Relaxed structures: amorphous SiO2/HfO2 with an oxide layer of 50% P and 50% Sn

Each slab has the added oxide between SiO2 below and HfO2 above. Learned potentials melted, quenched and relaxed it. DFT then relaxed only its middle, for up to 12 steps.

A slab (Hf24O114P4Si24Sn4), relaxed in r2SCAN:
170
Lattice="10.5 0 0 0 10.5 0 0 0 30" pbc="T T F"
O 7.79 6.24 5.318
O 10.41 6.859 5.309
O 4.939 6.402 5.37
O 6.233 4.165 5.544
O 9.533 4.225 5.649
O 2.525 7.428 5.693
O 0.733 9.463 5.68
O 2.498 0.951 5.859
O 7.831 2.153 5.94
Si 6.339 5.727 5.874
Si 9.263 5.832 5.901
O 10.414 1.648 5.965
Si 0.988 7.881 6.029
O 5.089 1.95 6.102
Si 1.001 0.464 6.306
Si 6.422 2.822 6.411
Si 9.294 2.764 6.374
Si 3.802 6.824 6.485
Si 3.625 1.691 6.77
O 2.949 3.075 7.257
O 3.467 5.588 7.519
O 6.349 5.993 7.48
O 9.305 6.053 7.525
O 4.55 7.909 7.451
O 0.857 7.606 7.631
O 0.977 0.293 7.912
O 1.061 4.887 7.868
O 3.947 0.714 8.004
O 9.174 3.035 7.998
O 6.599 3.22 7.998
O 7.126 8.416 7.955
Si 2.572 4.368 8.131
Si 5.906 7.375 8.185
Si 0.24 6.236 8.261
O 9.079 9.995 8.644
O 6.504 0.295 8.748
Si 7.905 3.385 8.975
Si 7.565 9.588 8.974
Si 0.066 10.362 9.166
Si 4.908 0.371 9.256
O 2.92 4.21 9.67
O 5.589 7.26 9.746
O 8.1 4.773 9.802
O 0.387 6.333 9.858
O 0.796 9.128 9.943
O 4.485 9.463 9.881
O 7.772 2.285 10.168
O 10.494 1.018 10.325
O 4.631 1.595 10.318
O 7.611 9.017 10.497
Si 4.432 8.058 10.8
O 3.673 6.54 10.93
Si 3.336 4.99 11.028
Si 8.241 5.123 11.39
Si 0.615 5.938 11.401
Si 1.357 8.889 11.43
O 2.912 8.759 11.587
O 4.45 3.974 11.657
O 7.52 6.514 11.686
Si 7.106 8.101 11.743
Si 4.687 2.331 11.756
Si 7.627 2.292 11.775
O 1.878 5.043 11.833
Si 10.296 0.958 11.934
O 9.778 5.244 11.884
O 5.526 8.264 12.041
O 0.63 7.486 12.096
O 8.739 1.238 12.336
O 6.164 1.927 12.331
O 7.781 3.841 12.282
O 0.366 9.91 12.38
O 0.657 2.043 12.715
O 3.63 1.862 12.863
O 8.032 8.682 12.973
Sn 9.742 8.102 13.616
Hf 2.099 2.156 14.021
O 9.916 6.398 14.546
O 1.958 0.565 15.025
O 1.993 3.764 15.198
O 10.398 8.847 15.303
O 8.019 7.921 15.82
O 2.485 7.836 15.882
O 5.544 8.753 15.89
O 9.475 2.062 15.953
Sn 7.92 3.246 16.248
Sn 1.518 9.589 16.241
Hf 9.813 6.97 16.45
O 8.486 5.048 16.516
P 6.821 8.349 16.64
O 6.32 2.053 16.729
O 6.08 4.42 16.866
O 3.906 2.973 17.033
Hf 2.094 4.29 17.049
Hf 4.055 7.839 17.034
O 0.291 0.411 17.311
P 10.127 1.746 17.405
P 5.355 3.126 17.373
O 0.607 5.613 17.386
O 6.288 7.063 17.359
O 3.135 9.751 17.441
O 7.234 9.421 17.647
O 0.656 2.853 17.688
O 3.561 5.771 17.698
O 0.393 8.376 17.744
O 8.932 1.816 18.38
Hf 7.267 5.552 18.398
O 8.869 6.701 18.374
O 5.548 3.284 18.895
O 4.591 8.4 18.902
O 8.748 4.335 19.224
O 1.969 4.357 19.288
P 0.282 8.717 19.284
Hf 10.463 5.481 19.363
Hf 3.517 10.171 19.426
O 5.504 0.528 19.513
O 9.466 9.421 19.594
Hf 7.46 10.143 19.552
Sn 3.873 5.211 19.674
O 1.493 9.532 19.682
O 5.855 5.967 19.759
O 0.36 7.328 20
O 3.171 1.529 20.071
O 0.149 1.704 20.571
Hf 8.931 2.76 20.602
O 7.545 1.282 20.693
Hf 5.605 2.257 20.737
Hf 1.766 2.742 20.693
Hf 5.117 7.758 20.761
O 3.497 6.623 20.904
O 6.909 8.913 20.908
O 7.046 3.666 21.148
O 3.902 3.763 21.069
O 0.083 4.236 21.06
O 3.879 9.33 21.186
O 1.905 2.714 22.782
O 5.403 2.713 22.782
O 8.904 2.713 22.784
O 1.902 7.963 22.784
O 5.404 7.963 22.786
O 8.904 7.963 22.786
O 1.907 5.239 22.976
O 5.404 5.238 22.979
O 8.905 5.237 22.982
O 1.905 10.489 22.978
O 5.407 10.488 22.978
O 8.904 10.487 22.983
Hf 0.156 4.125 23.267
Hf 3.655 4.124 23.267
Hf 7.153 4.125 23.267
Hf 0.155 9.374 23.27
Hf 3.655 9.375 23.267
Hf 7.154 9.374 23.272
Hf 1.906 1.461 24.366
Hf 5.405 1.459 24.366
Hf 8.905 1.46 24.367
Hf 1.906 6.709 24.366
Hf 5.404 6.709 24.368
Hf 8.906 6.709 24.368
O 0.155 2.751 24.737
O 3.655 2.752 24.739
O 7.151 2.751 24.738
O 0.155 7.999 24.74
O 3.651 8.002 24.738
O 7.154 8.002 24.743
O 0.155 0.312 24.793
O 3.656 0.312 24.792
O 7.154 0.312 24.797
O 0.158 5.559 24.791
O 3.655 5.561 24.795
O 7.153 5.562 24.792

A slab (Hf24O114P4Si24Sn4), relaxed in r2SCAN:
170
Lattice="10.5 0 0 0 10.5 0 0 0 30" pbc="T T F"
O 7.074 5.351 5.295
O 8.519 3.264 5.366
O 4.987 6.878 5.455
O 9.658 9.838 5.487
O 0.181 1.954 5.635
O 0.359 4.674 5.647
O 5.812 2.971 5.733
O 2.232 6.563 5.725
O 10.15 7.222 5.658
O 7.643 7.976 5.736
O 3.707 4.437 5.77
Si 6.57 6.749 5.946
Si 7.146 3.866 5.964
Si 9.993 3.36 6.058
Si 3.713 6.039 6.118
Si 0.732 6.16 6.226
Si 9.18 8.419 6.162
Si 0.029 0.477 6.286
O 3.584 1.677 6.378
Si 4.358 3.107 6.467
O 1.559 10.446 6.495
Si 2.772 0.63 7.337
O 6.54 6.491 7.534
O 7.267 3.893 7.588
O 9.779 0.637 7.731
O 9.819 3.483 7.669
O 3.912 6.239 7.722
O 9.44 8.628 7.781
O 0.684 6.24 7.856
O 3.672 9.899 7.938
O 4.418 3.445 8.037
Si 8.556 4.02 8.543
Si 5.299 6.483 8.546
O 2.139 1.494 8.565
Si 9.726 9.904 8.807
O 8.817 5.601 8.866
Si 10.31 6.198 9.246
O 5.27 7.996 9.152
Si 4.203 9.205 9.282
Si 4.431 3.883 9.58
O 5.357 5.252 9.64
O 8.4 9.95 9.727
O 0.607 10.116 9.662
Si 1.369 1.052 9.934
O 8.406 3.216 9.918
O 2.933 8.563 10.045
O 2.947 4.218 10.078
O 4.85 10.457 10.089
O 10.205 7.562 10.166
O 0.607 5.219 10.267
O 0.219 2.051 10.444
O 4.838 2.589 10.519
O 2.596 1.031 11.007
Si 4.224 1.161 11.001
Si 9.278 2.491 11.073
Si 1.981 4.999 11.092
Si 8.215 10.157 11.329
O 2.77 6.362 11.534
O 8.377 1.241 11.558
Si 2.838 7.982 11.553
Si 10.355 8.031 11.749
O 6.796 9.572 11.893
O 9.415 9.319 12.01
O 1.396 8.458 12.127
O 9.576 3.473 12.314
O 4.202 8.554 12.289
O 1.654 4.109 12.396
O 4.735 0.689 12.486
Si 5.351 9.672 12.641
O 9.851 6.851 12.723
Si 0.371 3.657 13.304
O 0.674 2.234 14.025
O 8.622 0.614 14.157
O 5.707 9.536 14.24
O 0.08 4.731 14.453
Sn 9.87 6.539 14.664
O 2.961 9.066 15.026
O 0.627 9.983 15.055
Hf 7.59 9.905 15.243
Sn 10.125 1.191 15.3
O 1.05 7.49 15.264
O 8.731 8.194 15.284
P 1.549 8.893 15.583
Hf 4.385 10.344 15.769
O 3.273 1.387 16.005
O 6.208 0.701 16.115
O 8.865 5.762 16.235
O 8.703 0.51 16.717
O 0.392 2.36 16.892
O 6.851 8.725 16.994
O 3.579 4.612 17.062
O 1.617 9.056 17.124
Sn 8.25 7.324 17.171
O 8.515 3.173 17.342
Hf 3.473 2.574 17.566
O 4.645 6.948 17.612
O 4.219 9.641 17.62
Hf 7.141 1.576 17.715
O 5.31 2.407 17.788
P 9.909 2.986 17.907
P 4.147 5.606 18.077
O 9.903 7.831 18.238
O 0.053 4.33 18.411
Hf 5.703 8.633 18.73
O 5.322 4.929 18.822
Hf 2.507 9.541 18.801
O 6.535 0.11 18.999
O 2.838 0.97 19.001
O 7.255 7.069 18.963
O 9.778 2.071 19.136
O 2.938 5.863 19.098
O 10.498 10.018 19.368
O 3.025 3.335 19.48
P 10.346 8.493 19.536
O 7.142 2.604 19.759
O 3.817 8.407 19.839
Sn 1.393 4.327 19.877
O 1.294 8.041 19.877
Hf 6.123 4.227 20.48
O 9.369 8.161 20.659
O 6.232 8.611 20.676
Hf 6.435 1.04 20.834
Hf 10.256 1.102 20.837
Hf 3.118 1.75 20.922
Hf 3.143 6.866 20.919
Hf 7.589 7.298 20.94
O 1.082 2.722 21.021
O 4.982 2.744 21.14
O 7.748 5.293 21.197
O 4.603 0.298 21.337
O 1.496 5.644 21.297
O 4.718 5.676 21.325
O 1.503 0.255 21.365
O 8.352 0.453 21.357
O 3.044 1.527 23.004
O 6.549 1.523 23.004
O 10.047 1.526 23.007
O 3.043 6.777 23.006
O 6.548 6.774 23.001
O 10.049 6.775 23.001
O 3.047 4.248 23.201
O 6.547 4.246 23.194
O 10.048 4.247 23.203
O 3.046 9.499 23.203
O 6.548 9.495 23.197
O 10.046 9.498 23.198
Hf 1.295 0.113 23.49
Hf 4.798 0.111 23.486
Hf 8.297 0.113 23.488
Hf 1.298 5.363 23.489
Hf 4.797 5.362 23.485
Hf 8.298 5.361 23.484
Hf 3.047 2.775 24.59
Hf 6.547 2.776 24.587
Hf 10.046 2.775 24.593
Hf 3.046 8.026 24.591
Hf 6.548 8.024 24.587
Hf 10.046 8.024 24.587
O 1.297 1.481 24.964
O 4.796 1.479 24.959
O 8.297 1.48 24.963
O 1.297 3.923 25.017
O 4.798 3.921 25.012
O 8.293 3.923 25.014
O 1.295 6.73 24.964
O 4.799 6.728 24.959
O 8.298 6.73 24.957
O 1.294 9.173 25.015
O 4.798 9.17 25.013
O 8.296 9.172 25.014

A slab (Hf24O114P4Si24Sn4), relaxed in r2SCAN:
170
Lattice="10.5 0 0 0 10.5 0 0 0 30" pbc="T T F"
O 1.726 0.815 5.337
O 8.563 4.352 5.391
O 4.494 1.259 5.536
O 8.873 7.211 5.47
O 9.904 9.843 5.458
O 7.326 1.817 5.661
O 9.898 2.016 5.695
O 2.766 3.223 5.718
O 5.592 3.574 5.942
Si 0.227 0.651 5.999
Si 2.967 1.622 6.029
Si 8.208 5.837 6.047
O 6.58 5.995 5.999
Si 8.563 2.838 6.076
Si 5.797 2.002 6.204
O 1.761 5.754 6.223
Si 9.53 8.482 6.286
Si 2.728 4.519 6.672
Si 5.654 4.928 6.808
O 0.451 7.987 6.84
O 4.114 5.325 6.933
Si 1.43 6.865 7.374
O 8.553 8.902 7.499
O 0.432 0.506 7.615
O 2.876 1.287 7.623
O 8.64 5.703 7.617
O 8.455 3.114 7.69
O 5.712 1.647 7.775
O 2.737 7.598 8.004
O 2.188 3.916 8.087
O 6.353 4.644 8.254
Si 7.969 4.474 8.464
Si 1.719 0.686 8.598
O 0.811 6.047 8.626
O 6.681 10.021 8.917
Si 8.082 9.222 8.997
Si 5.948 1.004 9.264
Si 2.997 8.404 9.331
O 2.182 9.8 9.269
O 4.631 8.257 9.474
Si 2.141 3.394 9.633
O 1.542 1.864 9.688
O 8.994 4.586 9.708
O 7.939 7.756 9.718
Si 10.485 5.369 9.846
O 6.428 2.402 10.046
O 8.979 10.072 10.112
O 4.773 0.457 10.267
O 3.596 3.45 10.347
O 1.028 4.276 10.421
O 2.729 7.561 10.72
Sn 5.396 4.001 10.824
O 10.133 6.595 10.829
Si 4.39 7.48 10.926
O 4.975 5.986 11.045
Si 8.64 7.176 11.072
O 7.724 5.984 11.616
Si 4.434 10.346 11.747
Si 9.142 9.907 11.751
O 2.87 0.301 11.922
O 4.722 8.727 11.96
O 8.782 8.377 12.13
O 0.206 10.168 12.072
O 9.257 3.828 12.347
O 6.532 3.882 12.409
Si 1.436 0.544 12.65
Si 7.908 4.738 12.637
O 8.088 0.256 12.687
O 0.828 2.038 12.702
O 5.437 0.511 12.849
Si 0.04 3.351 13.251
O 1.223 4.482 13.37
Si 6.793 0.22 13.69
O 1.843 0.077 14.148
O 8.072 5.382 14.106
O 6.692 9.304 14.526
O 6.975 1.375 14.832
O 9.953 3.2 14.77
Sn 1.71 4.796 15.219
O 2.73 8.612 15.418
O 3.35 5.743 15.486
P 1.911 9.895 15.52
O 4.733 2.283 15.632
Hf 8.758 4.509 15.689
O 5.375 7.575 15.841
P 6.219 2.251 15.915
O 6.998 3.551 15.913
O 0.463 9.596 15.888
O 0.124 5.689 15.963
P 6.121 8.906 15.959
O 1.867 3.126 16.307
O 5.099 9.97 16.349
O 2.548 0.394 16.477
Sn 3.533 7.23 16.722
O 7.307 8.79 16.904
O 6.269 1.637 17.334
Hf 4.232 0.991 17.44
O 8.749 5.299 17.506
O 8.97 0.763 17.636
Hf 10.077 9.716 17.695
P 1.975 3.412 17.833
O 1.633 7.566 17.881
O 1.891 4.954 17.984
Sn 0.101 6.168 18.006
O 9.43 7.821 18.245
O 3.305 2.806 18.33
O 0.805 2.819 18.601
O 4.117 7.421 18.582
O 1.086 10.149 18.863
O 3.779 10.278 18.927
O 6.734 6.7 18.977
O 6.428 10.225 18.988
O 7.426 3.244 19.072
Hf 7.549 8.553 19.059
Hf 7.832 1.335 19.273
Hf 7.878 5.042 19.428
Hf 2.64 8.7 19.44
O 9.924 5.103 19.777
O 9.034 9.79 19.76
O 4.502 5.029 20.31
O 9.499 1.761 20.424
O 4.303 1.611 20.633
Hf 0.285 3.331 20.564
Hf 5.349 6.787 20.557
Hf 0.212 0.025 20.681
Hf 5.243 10.372 20.655
O 4.138 8.501 20.834
Hf 3.742 3.412 20.985
O 1.913 4.415 20.983
O 6.739 8.472 20.953
O 1.407 8.803 21.021
O 6.849 1.168 21.069
O 1.477 1.622 21.101
O 6.955 5.334 21.137
O 0.24 3.28 22.715
O 5.489 3.28 22.721
O 0.238 6.781 22.716
O 5.487 6.783 22.721
O 0.237 10.28 22.716
O 5.486 10.281 22.722
O 2.768 3.281 22.915
O 8.017 3.282 22.918
O 2.766 6.781 22.915
O 8.015 6.784 22.919
O 2.765 10.281 22.916
O 8.014 10.282 22.919
Hf 1.654 1.531 23.199
Hf 6.903 1.532 23.207
Hf 1.655 5.029 23.2
Hf 6.905 5.032 23.205
Hf 1.653 8.531 23.2
Hf 6.901 8.532 23.208
Hf 4.24 3.28 24.305
Hf 9.492 3.281 24.303
Hf 4.238 6.78 24.305
Hf 9.491 6.781 24.302
Hf 4.237 10.28 24.306
Hf 9.491 10.281 24.303
O 0.285 1.532 24.671
O 3.093 1.532 24.728
O 5.534 1.53 24.678
O 8.345 1.532 24.731
O 0.286 5.029 24.67
O 3.094 5.031 24.729
O 5.535 5.03 24.675
O 8.347 5.034 24.73
O 0.286 8.531 24.673
O 3.093 8.531 24.727
O 5.534 8.531 24.68
O 8.346 8.533 24.732

A slab (Hf24O114P4Si24Sn4), relaxed in r2SCAN:
170
Lattice="10.5 0 0 0 10.5 0 0 0 30" pbc="T T F"
O 0.976 9.902 5.342
O 9.453 1.031 5.35
O 2.692 1.472 5.363
O 9.105 8.671 5.549
O 3.424 9.337 5.535
O 3.265 4.152 5.585
O 4.354 6.725 5.608
O 8.498 3.562 5.732
Si 9.963 10.041 5.862
O 0.69 3.065 5.981
O 5.934 4.643 6.02
Si 2.359 10.477 5.957
Si 9.647 2.476 6.145
Si 2.338 2.895 6.113
O 8.193 6.123 6.076
Si 4.397 5.188 6.223
Si 4.208 8.184 6.355
Si 7.524 4.675 6.46
O 5.645 8.907 6.634
Si 8.807 7.499 6.682
O 10.143 7.243 7.545
O 9.979 10.101 7.484
O 2.252 0.192 7.589
O 9.347 2.107 7.708
O 2.799 2.696 7.669
O 3.351 7.867 7.708
O 7.481 0.161 7.836
O 3.961 5.355 7.791
O 7.769 8.031 7.789
Si 6.704 9.219 7.819
O 7.533 4.379 8.046
Si 9.003 0.622 8.265
Si 2.952 1.328 8.534
Si 3.072 6.487 8.544
O 1.5 6.109 8.677
O 4.458 0.77 8.798
Si 0.043 6.637 8.969
O 9.672 5.327 9.327
O 6.024 9.34 9.316
Si 8.16 4.777 9.511
O 9.169 0.332 9.807
Si 5.438 0.245 9.942
O 2.255 1.347 9.981
O 3.529 6.426 10.104
O 6.467 1.495 10.187
O 7.426 6.081 10.241
O 0.032 7.738 10.179
O 8.196 3.419 10.411
O 2.158 9.079 11.001
Si 8.853 10.192 11.249
Si 7.408 2.25 11.254
O 8.12 8.699 11.251
O 4.712 0.002 11.354
Si 0.697 8.619 11.399
Si 3.033 5.733 11.464
Si 7.805 7.086 11.488
Sn 2.795 0.347 11.635
O 3.549 4.202 11.647
O 1.39 5.61 11.652
O 10.323 9.912 11.852
O 8.176 0.981 11.984
O 9.101 6.287 12.166
O 6.755 3.123 12.444
O 6.515 7.116 12.471
O 2.214 2.015 12.562
Si 0.169 6.202 12.569
O 3.797 6.608 12.622
O 0.648 7.722 12.779
Si 3.17 3.219 12.89
Si 5.267 6.598 13.354
O 4.502 2.746 13.65
O 2.853 10.149 13.572
Si 5.93 3.508 13.766
O 5.648 5.11 13.851
O 2.433 4.261 13.987
O 0.143 5.275 13.959
O 4.984 7.633 14.598
P 1.077 4.263 14.703
Sn 3.342 8.704 14.679
O 8.79 0.587 14.804
O 0.538 2.869 14.765
O 6.666 2.999 15.098
O 1.778 7.642 15.219
O 7.702 8.86 15.609
P 7.938 10.383 15.874
O 6.534 0.435 16.129
Hf 10.177 1.472 16.105
O 1.281 4.86 16.121
O 1.588 0.709 16.174
O 9.153 3.083 16.437
O 3.915 1.63 16.523
O 3.51 9.629 16.526
Sn 5.823 2.271 16.702
O 6.541 6.062 16.705
Sn 0.951 6.776 16.669
O 4.831 4.141 16.767
P 2.927 0.514 16.874
O 9.5 6.598 16.957
O 8.861 10.492 17.102
Hf 7.748 7.629 17.156
P 5.271 5.46 17.335
O 4.165 6.549 17.402
O 7.143 2.469 18.225
O 10.398 1.726 18.314
Hf 9.113 3.392 18.306
O 2.6 0.58 18.402
O 1.025 7.573 18.494
O 6.353 8.15 18.66
O 8.191 5.123 18.833
O 8.825 8.2 18.827
O 0.338 4.704 18.887
O 5.524 5.276 18.873
O 5.106 1.259 19.158
Hf 9.722 6.448 19.314
Hf 4.549 7.296 19.344
O 3.525 8.943 19.875
O 3.094 3.07 19.994
Hf 3.482 1.164 20.065
O 2.951 6.306 20.083
Hf 10.137 1.203 20.201
Hf 6.882 1.438 20.167
O 8.632 2.603 20.208
O 8.474 10.476 20.239
Hf 1.82 4.53 20.315
Hf 1.756 8.23 20.309
Hf 6.929 5.026 20.391
Hf 7.486 8.617 20.363
O 0.785 10.024 20.739
O 8.306 6.644 20.773
O 0.619 2.927 20.906
O 6.069 3.189 20.883
O 0.558 6.568 20.869
O 5.769 6.688 20.872
O 6.037 10.053 20.875
O 1.92 1.313 22.479
O 7.17 1.313 22.481
O 1.919 4.807 22.477
O 7.169 4.809 22.482
O 1.918 8.312 22.475
O 7.167 8.311 22.48
O 4.642 1.308 22.669
O 9.892 1.316 22.676
O 4.641 4.805 22.674
O 9.89 4.811 22.673
O 4.64 8.307 22.672
O 9.89 8.312 22.675
Hf 0.509 3.064 22.963
Hf 5.759 3.057 22.962
Hf 0.504 6.561 22.959
Hf 5.755 6.557 22.963
Hf 0.506 10.063 22.961
Hf 5.757 10.059 22.962
Hf 3.174 1.307 24.063
Hf 8.422 1.312 24.066
Hf 3.171 4.805 24.063
Hf 8.422 4.81 24.066
Hf 3.168 8.306 24.06
Hf 8.419 8.31 24.065
O 1.878 3.062 24.439
O 7.128 3.061 24.439
O 1.874 6.562 24.43
O 7.124 6.564 24.438
O 1.876 10.058 24.434
O 7.125 10.061 24.437
O 4.321 3.054 24.488
O 9.57 3.064 24.492
O 4.315 6.555 24.487
O 9.566 6.56 24.488
O 4.318 10.057 24.484
O 9.567 10.063 24.487

A slab (Hf24O114P4Si24Sn4), relaxed in r2SCAN:
170
Lattice="10.5 0 0 0 10.5 0 0 0 30" pbc="T T F"
O 9.097 1.572 5.27
O 8.231 4.339 5.359
O 7.171 6.848 5.36
O 8.261 9.441 5.416
O 0.413 10.182 5.66
Si 9.341 0.075 5.921
O 5.529 4.785 6.031
Si 7.1 5.345 6.041
Si 7.196 8.347 6.048
O 3.192 10.084 6.011
Si 8.939 3.014 6.062
O 5.653 8.899 6.066
O 5.599 0.946 6.245
O 2.897 3.779 6.484
O 10.487 3.394 6.573
Si 4.717 10.113 6.631
Si 1.708 10.411 6.643
O 1.726 1.472 7.082
O 7.702 2.66 7.086
Si 1.526 3.075 7.147
Si 4.393 4.19 7.089
Si 6.295 1.896 7.383
O 9.164 0.213 7.539
O 7.541 5.536 7.6
O 7.702 8.119 7.578
O 5.116 2.912 7.785
O 1.435 9.415 7.899
O 4.487 10.1 8.24
O 4.138 5.215 8.322
Si 7.386 6.855 8.544
O 6.744 0.899 8.574
O 1.603 3.578 8.68
Si 8.28 0.438 8.86
O 5.848 6.997 9.043
Si 1.519 9.392 9.501
Si 4.792 5.903 9.625
O 8.875 1.635 9.773
O 8.433 6.709 9.755
Si 4.308 10.156 9.82
O 8.109 9.678 9.89
O 0.93 0.261 10.149
O 0.705 8.162 10.149
O 3.009 9.255 10.094
Si 1.212 3.906 10.201
O 4.013 1.175 10.261
O 3.729 6.763 10.461
O 10.155 3.697 10.556
O 5.537 9.549 10.636
O 5.339 4.751 10.665
O 1.588 5.386 10.68
O 2.148 2.932 11.036
Si 9.317 2.421 11.107
Si 7.053 9.422 11.103
Si 8.399 6.838 11.373
Si 3.258 1.887 11.497
Si 2.709 6.158 11.558
O 7.287 7.959 11.713
Si 0.897 0.425 11.791
Si 0.612 8.038 11.778
O 10.264 1.519 12.048
O 8.005 5.46 12.023
O 8.095 2.916 12.058
O 9.787 7.209 12.073
Si 4.85 4.267 12.172
O 7.316 0.01 12.284
O 2.385 0.804 12.33
O 4.377 2.73 12.27
O 1.921 7.295 12.376
O 0.495 9.504 12.444
O 3.588 5.225 12.556
Si 7.664 4.208 12.93
O 6.083 4.31 13.214
P 7.205 0.207 13.827
O 6.039 1.197 14.023
O 8.592 0.7 14.214
O 8.436 4.325 14.374
O 6.893 9.423 14.577
O 10.218 2.593 14.679
O 3.264 1.007 15.125
P 9.544 3.781 15.327
O 10.455 4.902 15.769
Sn 5.127 1.216 15.867
O 0.946 0.574 16
Sn 9.466 1.075 16
O 1.977 2.89 16.134
P 2.23 1.383 16.218
O 6.529 7.333 16.266
O 7.08 1.194 16.553
O 8.914 3.06 16.612
O 6.945 4.84 16.711
Hf 6.909 9.297 16.692
O 4.979 2.858 16.915
O 8.934 9.931 16.946
O 5.032 9.984 16.95
Hf 1.498 4.559 17.214
P 7.044 6.256 17.235
O 3.141 5.539 17.515
O 8.517 6.631 17.51
O 2.907 1.071 17.581
Hf 6.99 3.003 17.812
O 6.238 6.421 18.557
O 7.255 8.994 18.621
O 1.823 3.311 18.733
O 0.404 5.357 18.695
O 10.491 0.889 18.754
O 5.36 1.338 18.947
Hf 3.894 2.877 18.886
O 5.573 4.098 18.925
Hf 4.04 10.194 19.022
Sn 9.065 10.072 19.123
O 7.907 1.691 19.151
Hf 4.098 6.252 19.156
O 10.035 8.236 19.241
O 4.636 8.273 19.17
O 8.178 4.44 19.351
Sn 9.257 6.278 19.351
O 2.235 9.641 19.623
O 3.166 1.456 20.143
O 2.422 6.792 20.075
O 3.441 4.485 20.172
Hf 1.177 1.223 20.332
Hf 6.461 8.261 20.394
Hf 1.452 4.729 20.452
Hf 6.632 4.847 20.53
Hf 1.123 8.271 20.522
Hf 6.609 1.147 20.566
O 7.823 6.736 20.65
O 7.868 9.954 20.764
O 5.267 10.034 20.887
O 0.434 3.022 20.991
O 0.091 6.346 21.012
O 5.314 6.443 20.959
O 5.848 2.984 21.099
O 0.152 10.074 21.064
O 1.357 1.244 22.651
O 6.609 1.252 22.658
O 1.359 4.748 22.653
O 6.609 4.742 22.658
O 1.358 8.246 22.657
O 6.608 8.246 22.657
O 4.081 1.248 22.847
O 9.33 1.246 22.847
O 9.331 4.748 22.849
O 4.081 4.745 22.851
O 4.082 8.246 22.852
O 9.33 8.247 22.851
Hf 5.198 2.997 23.143
Hf 10.445 2.997 23.133
Hf 5.195 6.495 23.141
Hf 10.446 6.498 23.139
Hf 5.196 9.998 23.139
Hf 10.446 9.997 23.137
Hf 2.609 1.245 24.237
Hf 7.861 1.246 24.242
Hf 2.609 4.744 24.239
Hf 7.861 4.745 24.242
Hf 2.61 8.245 24.241
Hf 7.86 8.246 24.241
O 1.315 2.997 24.607
O 6.566 2.999 24.621
O 1.315 6.497 24.614
O 6.566 6.498 24.614
O 1.315 10 24.612
O 6.566 10 24.612
O 3.756 2.994 24.666
O 9.009 2.995 24.662
O 3.757 6.495 24.665
O 9.007 6.496 24.665
O 3.756 9.996 24.663
O 9.007 9.997 24.665
